Relaxed structures: P4/nmm TaMoN(001) on Fm-3m Au(100)

9 cells of TaMoN(001) on 10 of Au(100), with [010] along [01-2]; the film is strained by −0.2% and −0.2% in the plane and +0.3% along its normal. The learned potential PET-MAD placed the film on the substrate, for up to three pairs of terminations. DFT then relaxed up to 6 Å on each side of the interface, with the rest of the substrate held and the rest of the film rigid, and the same atoms of each slab alone.

The interface (60 Au, 36 Mo, 36 N and 36 Ta atoms), relaxed in r2SCAN+rVV10:
168
Lattice="2.9074 8.722 0 -8.722 2.9074 0 0 0 40.32" pbc="T T F"
Au -1.451 1.448 6.902
Au -7.266 4.355 6.902
Au -4.358 4.355 6.902
Au -1.451 4.355 6.902
Au -7.266 7.262 6.902
Au -4.358 7.262 6.902
Au -1.451 7.262 6.902
Au 1.456 7.262 6.902
Au -4.358 10.17 6.902
Au -1.451 10.17 6.902
Au -5.814 2.9 8.939
Au -2.906 2.9 8.939
Au 0.001 2.9 8.939
Au -5.814 5.807 8.939
Au -2.906 5.807 8.939
Au 0.001 5.807 8.939
Au -5.814 8.715 8.939
Au -2.906 8.715 8.939
Au 0.001 8.715 8.939
Au -5.814 11.622 8.939
Au -4.354 1.457 11.007
Au -1.447 1.457 11.007
Au -7.262 4.364 11.007
Au -4.354 4.364 11.007
Au -1.447 4.364 11.007
Au -7.262 7.271 11.007
Au -4.354 7.271 11.007
Au -1.447 7.271 11.007
Au 1.46 7.271 11.007
Au -4.354 10.179 11.007
Au -2.904 8.727 13.049
Au -8.713 2.929 13.084
Au -5.811 2.934 13.075
Au -2.884 2.912 13.083
Au 0.008 2.914 13.102
Au -5.825 5.821 13.086
Au -2.9 5.801 13.075
Au 0.007 5.803 13.085
Au -5.828 8.724 13.076
Au 0.026 8.728 13.073
Au -4.373 7.312 15.124
Au -1.484 7.259 15.117
Au -4.324 10.202 15.121
Au -1.43 10.151 15.114
Au -1.421 1.402 15.187
Au -1.503 4.339 15.189
Au -7.205 4.391 15.192
Au -4.35 4.37 15.17
Au 1.434 4.422 15.193
Au 1.455 7.276 15.17
Au 0.017 2.901 17.245
Au -2.817 2.696 17.279
Au -5.614 2.912 17.261
Au -8.506 2.981 17.284
Au -0.215 5.739 17.279
Au -3.081 5.852 17.262
Au -5.875 6.036 17.283
Au -0.026 8.541 17.26
Au -2.91 8.751 17.252
Au -5.811 8.914 17.263
N -0.027 2.977 19.811
N -2.933 3.955 19.836
N -5.844 4.9 19.834
N 0.954 5.882 19.835
N 1.899 8.794 19.836
N -1.961 6.863 19.867
N -4.86 7.818 19.864
N -1.006 9.761 19.869
N -3.904 10.717 19.866
Ta -1.983 2.013 20.02
Ta -4.877 2.972 20.019
Ta -7.787 3.927 20.017
Ta -0.992 4.932 20.019
Ta -3.897 5.883 20.017
Ta -6.792 6.848 20.017
Ta -0.027 7.828 20.021
Ta -2.933 8.789 20.037
Ta -5.838 9.756 20.015
Mo -0.026 2.976 21.964
Mo -2.933 3.946 21.98
Mo -5.844 4.913 21.978
Mo 0.944 5.881 21.978
Mo -1.963 6.851 21.996
Mo -4.874 7.819 21.993
Mo 1.912 8.792 21.979
Mo -0.995 9.762 21.997
Mo -3.906 10.729 21.995
Mo -1.962 2.007 23.445
Mo -4.872 2.978 23.448
Mo -7.781 3.947 23.444
Mo -0.995 4.911 23.445
Mo -3.904 5.881 23.448
Mo -6.813 6.851 23.444
Mo -0.024 7.82 23.448
Mo -5.844 9.76 23.448
Mo -2.935 8.79 23.451
Ta -0.026 2.976 25.294
Ta -2.934 3.945 25.294
Ta -5.841 4.914 25.294
Ta 0.943 5.883 25.294
Ta -1.964 6.853 25.294
Ta -4.872 7.822 25.294
Ta 1.912 8.791 25.294
Ta -0.995 9.76 25.294
Ta -3.903 10.729 25.294
N -1.965 2.006 25.635
N -4.872 2.975 25.635
N -7.779 3.945 25.635
N -0.996 4.914 25.635
N -3.903 5.883 25.635
N -6.81 6.852 25.635
N -0.026 7.821 25.635
N -2.934 8.79 25.635
N -5.841 9.759 25.635
N -0.027 2.976 27.555
N -2.934 3.945 27.555
N -5.841 4.914 27.555
N 0.943 5.883 27.555
N -1.965 6.853 27.555
N -4.872 7.822 27.555
N 1.912 8.791 27.555
N -0.996 9.76 27.555
N -3.903 10.729 27.555
Ta -1.964 2.007 27.896
Ta -4.872 2.976 27.896
Ta -7.779 3.945 27.896
Ta -0.995 4.915 27.896
Ta -3.903 5.884 27.896
Ta -6.81 6.853 27.896
Ta -0.026 7.822 27.896
Ta -2.934 8.791 27.896
Ta -5.841 9.76 27.896
Mo -0.032 2.972 29.732
Mo -2.939 3.941 29.732
Mo -5.847 4.91 29.732
Mo 0.937 5.879 29.732
Mo -1.97 6.848 29.732
Mo -4.878 7.817 29.732
Mo 1.906 8.787 29.732
Mo -1.001 9.756 29.732
Mo -3.908 10.725 29.732
Mo -1.968 2.002 31.222
Mo -4.876 2.972 31.222
Mo -7.783 3.941 31.222
Mo -0.999 4.91 31.222
Mo -3.907 5.879 31.222
Mo -6.814 6.848 31.222
Mo -0.03 7.817 31.222
Mo -2.938 8.786 31.222
Mo -5.845 9.755 31.222
Ta -0.03 2.969 33.056
Ta -2.938 3.938 33.056
Ta -5.845 4.907 33.056
Ta 0.939 5.876 33.056
Ta -1.969 6.846 33.056
Ta -4.876 7.815 33.056
Ta 1.908 8.784 33.056
Ta -0.999 9.753 33.056
Ta -3.907 10.722 33.056
N -1.969 1.998 33.42
N -4.876 2.968 33.42
N -7.784 3.937 33.42
N -1 4.906 33.42
N -3.907 5.875 33.42
N -6.814 6.844 33.42
N -0.031 7.813 33.42
N -2.938 8.782 33.42
N -5.845 9.752 33.42

The strained slab of P4/nmm TaMoN(001) alone (36 Mo, 36 N and 36 Ta atoms), relaxed in r2SCAN+rVV10:
108
Lattice="2.9074 8.722 0 -8.722 2.9074 0 0 0 26.88" pbc="T T F"
N -0.026 2.979 6.587
N -2.933 3.949 6.587
N -5.841 4.918 6.587
N 0.943 5.887 6.587
N -1.964 6.856 6.587
N -4.872 7.825 6.587
N 1.912 8.794 6.587
N -0.995 9.763 6.587
N -3.902 10.732 6.587
Ta -1.964 2.01 6.98
Ta -4.871 2.98 6.98
Ta -7.779 3.949 6.98
Ta -0.995 4.918 6.98
Ta -3.902 5.887 6.98
Ta -6.81 6.856 6.98
Ta -0.026 7.825 6.98
Ta -2.933 8.794 6.98
Ta -5.841 9.763 6.98
Mo -0.026 2.98 8.788
Mo -2.933 3.949 8.788
Mo -5.841 4.918 8.788
Mo 0.943 5.887 8.788
Mo -1.964 6.856 8.788
Mo -4.872 7.825 8.788
Mo 1.912 8.794 8.788
Mo -0.995 9.764 8.788
Mo -3.902 10.733 8.788
Mo -1.964 2.011 10.308
Mo -4.872 2.98 10.308
Mo -7.779 3.949 10.308
Mo -0.995 4.918 10.308
Mo -3.902 5.887 10.308
Mo -6.81 6.856 10.308
Mo -0.026 7.825 10.308
Mo -2.933 8.794 10.308
Mo -5.841 9.764 10.308
Ta -0.026 2.98 12.14
Ta -2.934 3.949 12.14
Ta -5.841 4.918 12.14
Ta 0.943 5.887 12.14
Ta -1.964 6.857 12.14
Ta -4.872 7.826 12.14
Ta 1.912 8.795 12.14
Ta -0.995 9.764 12.14
Ta -3.903 10.733 12.14
N -1.965 2.01 12.481
N -4.872 2.979 12.481
N -7.779 3.949 12.481
N -0.996 4.918 12.481
N -3.903 5.887 12.481
N -6.81 6.856 12.481
N -0.026 7.825 12.481
N -2.934 8.794 12.481
N -5.841 9.763 12.481
N -0.027 2.98 14.401
N -2.934 3.949 14.401
N -5.841 4.918 14.401
N 0.943 5.887 14.401
N -1.965 6.856 14.401
N -4.872 7.826 14.401
N 1.912 8.795 14.401
N -0.996 9.764 14.401
N -3.903 10.733 14.401
Ta -1.965 2.011 14.742
Ta -4.872 2.98 14.742
Ta -7.779 3.949 14.742
Ta -0.995 4.919 14.742
Ta -3.903 5.888 14.742
Ta -6.81 6.857 14.742
Ta -0.026 7.826 14.742
Ta -2.934 8.795 14.742
Ta -5.841 9.764 14.742
Mo -0.032 2.976 16.578
Mo -2.939 3.945 16.578
Mo -5.847 4.914 16.578
Mo 0.937 5.883 16.578
Mo -1.97 6.852 16.578
Mo -4.878 7.821 16.578
Mo 1.906 8.79 16.578
Mo -1.001 9.76 16.578
Mo -3.908 10.729 16.578
Mo -1.969 2.006 18.067
Mo -4.876 2.976 18.067
Mo -7.783 3.945 18.067
Mo -0.999 4.914 18.067
Mo -3.907 5.883 18.067
Mo -6.814 6.852 18.067
Mo -0.03 7.821 18.067
Mo -2.938 8.79 18.067
Mo -5.845 9.759 18.067
Ta -0.03 2.973 19.902
Ta -2.938 3.942 19.902
Ta -5.845 4.911 19.902
Ta 0.939 5.88 19.902
Ta -1.969 6.849 19.902
Ta -4.876 7.819 19.902
Ta 1.908 8.788 19.902
Ta -0.999 9.757 19.902
Ta -3.907 10.726 19.902
N -1.969 2.002 20.266
N -4.876 2.972 20.266
N -7.784 3.941 20.266
N -1 4.91 20.266
N -3.907 5.879 20.266
N -6.814 6.848 20.266
N -0.031 7.817 20.266
N -2.938 8.786 20.266
N -5.845 9.755 20.266
